Relaxed structures from a DFT study of a free-standing 1.64 nm diameter [100] nanowire of CoSi2 (Fm-3m); 90 atoms per repeat

They can include metastable forms, forms that only their symmetry keeps from distorting, and reference structures, such as a clean host or a free molecule. Many lattices were held, and may come from another functional.

A wire (30 Co and 60 Si atoms), relaxed in PBEsol:
90
Lattice="5.3132 0 0 0 27.2 0 0 -13.6 23.5559" pbc="T F F"
Co 2.582 3.943 5.144
Si 4.053 5.866 5.126
Co 2.653 7.695 5.118
Si 1.254 5.843 5.174
Si 1.332 9.545 5.278
Si 3.991 9.538 5.282
Co 2.671 11.317 5.338
Si 4.022 2.145 5.439
Si 1.127 2.174 5.472
Si 3.862 4.19 6.906
Si 1.386 7.688 7.016
Si 3.948 7.685 7.013
Si 4.022 0.448 7.143
Si 1.405 4.095 7.07
Co 0.008 9.518 7.12
Si 1.337 11.424 7.136
Si 3.995 11.43 7.142
Si 1.128 0.48 7.171
Co 0.017 5.881 7.161
Co 0.014 13.229 7.245
Co 5.161 2.546 7.536
Co 2.582 0.159 8.941
Co 2.813 3.95 8.935
Co 2.671 7.748 8.93
Si 1.395 5.849 8.982
Si 4.024 5.903 9.009
Si 1.342 9.601 8.968
Si 4 9.602 8.968
Co 2.665 11.448 9.048
Si 1.336 13.286 9.023
Si 3.987 13.292 9.016
Si 1.406 2.085 9.087
Si 3.862 1.921 9.182
Si 1.255 0.195 10.842
Si 1.396 4.002 10.834
Si 4.026 7.739 10.817
Si 1.369 7.757 10.835
Co 0.015 9.645 10.822
Si 4.054 0.146 10.863
Co 0.018 2.182 10.872
Si 4.024 4.029 10.887
Co 0.07 5.872 10.852
Si 1.291 11.562 10.881
Si 4.043 11.558 10.878
Co 5.31 13.458 10.863
Co 2.655 0.144 12.693
Si 1.386 2.042 12.679
Si 3.95 2.039 12.676
Co 2.672 3.955 12.733
Si 4.026 5.843 12.719
Si 1.369 5.859 12.737
Co 2.727 7.727 12.702
Si 1.367 9.57 12.668
Si 4.052 9.597 12.721
Co 2.673 11.418 12.684
Si 3.91 13.405 12.715
Si 1.396 13.454 12.693
Si 1.205 11.678 14.374
Si 1.337 0.311 14.543
Si 3.988 0.316 14.536
Co 0.01 2.146 14.512
Si 1.368 7.697 14.545
Si 4.062 11.513 14.469
Si 1.342 3.996 14.585
Si 4.001 3.996 14.585
Co 0.015 5.851 14.625
Si 4.052 7.75 14.572
Co 0.157 9.649 14.62
Co 5.237 13.44 14.615
Co 2.503 11.052 16.019
Co 2.673 0.375 16.318
Si 1.34 2.174 16.418
Si 3.996 2.181 16.425
Co 2.667 4.088 16.428
Co 2.674 7.719 16.393
Si 1.364 13.15 16.414
Si 3.783 13.118 16.386
Si 1.29 5.916 16.542
Si 4.045 5.914 16.54
Si 4.062 9.504 16.484
Si 1.204 9.409 16.65
Si 3.783 11.424 18.084
Si 1.364 11.452 18.116
Co 0.017 2.29 18.222
Si 1.343 4.064 18.273
Si 3.983 4.057 18.278
Co 5.311 5.903 18.438
Si 1.397 7.733 18.43
Si 3.911 7.755 18.38
Co 5.237 9.655 18.411

A wire (30 Co and 60 Si atoms), relaxed in PBEsol:
90
Lattice="5.3132 0 0 0 27.2 0 0 -13.6 23.5559" pbc="T F F"
Co 2.657 3.959 5.136
Si 1.257 5.865 5.146
Si 4.056 5.865 5.146
Co 2.657 7.705 5.114
Si 1.321 9.547 5.281
Si 3.992 9.547 5.281
Co 2.657 11.319 5.344
Si 1.213 2.171 5.444
Si 4.1 2.171 5.444
Si 1.423 4.158 6.976
Si 3.89 4.158 6.976
Si 1.38 7.697 7.014
Si 3.933 7.697 7.014
Si 1.213 0.469 7.147
Si 4.1 0.469 7.147
Co 0 9.524 7.127
Si 1.328 11.431 7.145
Si 3.985 11.431 7.145
Co 0 5.9 7.154
Co 0 13.232 7.256
Co 0 2.539 7.515
Co 2.657 0.161 8.935
Co 2.657 3.964 8.94
Co 2.657 7.754 8.931
Si 1.338 5.885 8.992
Si 3.976 5.885 8.992
Si 1.329 9.607 8.973
Si 3.985 9.607 8.973
Si 1.331 13.296 9.031
Si 3.982 13.296 9.031
Si 1.423 2 9.134
Si 3.89 2 9.134
Co 2.657 11.455 9.051
Si 1.257 0.17 10.841
Si 4.056 0.17 10.841
Co 0 5.872 10.849
Si 1.328 7.75 10.829
Si 3.985 7.75 10.829
Co 0 9.647 10.825
Co 0 2.176 10.876
Si 1.338 4.015 10.861
Si 3.975 4.015 10.861
Si 1.278 11.562 10.882
Si 4.035 11.562 10.882
Co 0 13.463 10.875
Co 2.657 0.137 12.681
Si 1.379 2.038 12.674
Si 3.935 2.038 12.674
Co 2.657 3.953 12.731
Si 1.328 5.85 12.727
Si 3.985 5.85 12.727
Co 2.657 7.728 12.707
Si 1.319 9.585 12.695
Si 3.994 9.585 12.695
Co 2.657 11.424 12.68
Si 1.399 13.43 12.715
Si 3.914 13.43 12.715
Si 1.234 11.6 14.421
Si 4.079 11.6 14.421
Si 1.325 0.304 14.525
Si 3.988 0.304 14.525
Co 0 2.145 14.505
Si 1.328 3.993 14.583
Si 3.985 3.993 14.583
Co 0 5.846 14.625
Si 1.319 7.715 14.564
Si 3.994 7.715 14.564
Co 0 9.636 14.616
Co 0 13.439 14.621
Co 2.657 11.061 16.041
Co 2.657 0.368 16.3
Si 1.328 2.169 16.411
Si 3.985 2.169 16.411
Co 2.657 4.076 16.429
Co 2.657 7.7 16.402
Si 1.444 13.131 16.409
Si 3.869 13.131 16.409
Si 1.277 5.903 16.541
Si 4.036 5.903 16.541
Si 1.233 9.442 16.58
Si 4.08 9.442 16.58
Si 1.444 11.429 18.112
Si 3.869 11.429 18.112
Co 0 2.281 18.212
Si 1.336 4.053 18.275
Si 3.977 4.053 18.275
Co 0 5.895 18.442
Si 1.4 7.735 18.409
Si 3.914 7.735 18.409
Co 0 9.641 18.419

A wire (30 Co and 60 Si atoms), relaxed in r2SCAN:
90
Lattice="5.3132 0 0 0 27.2 0 0 -13.6 23.5559" pbc="T F F"
Co 2.572 3.936 5.136
Si 4.06 5.87 5.124
Co 2.653 7.697 5.117
Si 1.243 5.844 5.17
Si 1.328 9.544 5.286
Si 3.996 9.539 5.291
Co 2.671 11.312 5.337
Si 4.028 2.144 5.448
Si 1.106 2.176 5.484
Si 3.848 4.19 6.885
Si 1.387 7.678 7.013
Si 3.948 7.678 7.01
Si 4.028 0.457 7.14
Si 1.416 4.097 7.066
Co 0.01 9.508 7.124
Si 1.34 11.417 7.144
Si 3.995 11.423 7.149
Si 1.106 0.493 7.172
Co 0.016 5.862 7.168
Co 0.016 13.229 7.249
Co 5.151 2.569 7.559
Co 2.572 0.151 8.932
Co 2.828 3.946 8.931
Co 2.674 7.744 8.926
Si 1.402 5.846 8.984
Si 4.027 5.906 9.015
Si 1.345 9.597 8.969
Si 4.003 9.6 8.971
Si 1.343 13.279 9.022
Si 3.983 13.283 9.015
Si 1.417 2.081 9.088
Co 2.667 11.442 9.06
Si 3.847 1.9 9.181
Si 1.243 0.191 10.84
Si 1.402 4.005 10.831
Si 4.032 7.741 10.814
Si 1.375 7.76 10.833
Co 0.018 9.649 10.826
Si 4.061 0.145 10.866
Co 0.016 2.188 10.851
Si 4.027 4.036 10.89
Co 0.078 5.875 10.855
Si 1.291 11.566 10.888
Si 4.044 11.562 10.888
Co 5.31 13.459 10.862
Co 2.654 0.143 12.693
Si 1.386 2.04 12.669
Si 3.951 2.037 12.669
Co 2.675 3.951 12.728
Si 4.033 5.839 12.721
Si 1.375 5.858 12.74
Co 2.734 7.724 12.699
Si 1.371 9.564 12.664
Si 4.058 9.595 12.724
Co 2.672 11.411 12.704
Si 3.899 13.41 12.715
Si 1.403 13.455 12.69
Si 1.19 11.699 14.374
Si 1.338 0.319 14.543
Si 3.989 0.324 14.537
Co 0.011 2.147 14.503
Si 1.371 7.694 14.54
Si 4.073 11.518 14.467
Si 1.344 3.996 14.58
Si 4.006 3.997 14.582
Co 0.018 5.855 14.629
Si 4.058 7.753 14.57
Co 0.171 9.653 14.624
Co 5.228 13.449 14.624
Co 2.493 11.029 15.995
Co 2.673 0.375 16.317
Si 1.341 2.183 16.413
Si 3.997 2.189 16.419
Co 2.668 4.099 16.42
Co 2.673 7.737 16.388
Si 1.371 13.142 16.415
Si 3.762 13.105 16.383
Si 1.289 5.922 16.547
Si 4.047 5.923 16.545
Si 4.073 9.502 16.489
Si 1.19 9.409 16.67
Si 3.762 11.422 18.071
Si 1.371 11.454 18.106
Co 0.017 2.297 18.224
Si 1.352 4.063 18.267
Si 3.975 4.057 18.272
Co 5.311 5.901 18.44
Si 1.404 7.729 18.432
Si 3.9 7.754 18.386
Co 5.228 9.664 18.418
